Relaxed crystal structures

LiBiO2 (Pbcm), relaxed in r2SCAN:
{"group": "Pbcm", "cell": {"a": 8.744, "b": 5.131, "c": 5.645}, "sites": [["Bi", "4d", 0.1757, 0.0272, 0.25], ["Li", "4c", 0.5105, 0.25, 0], ["O", "4c", -0.118, 0.25, 0], ["O", "4d", 0.4117, -0.0053, 0.25]]}
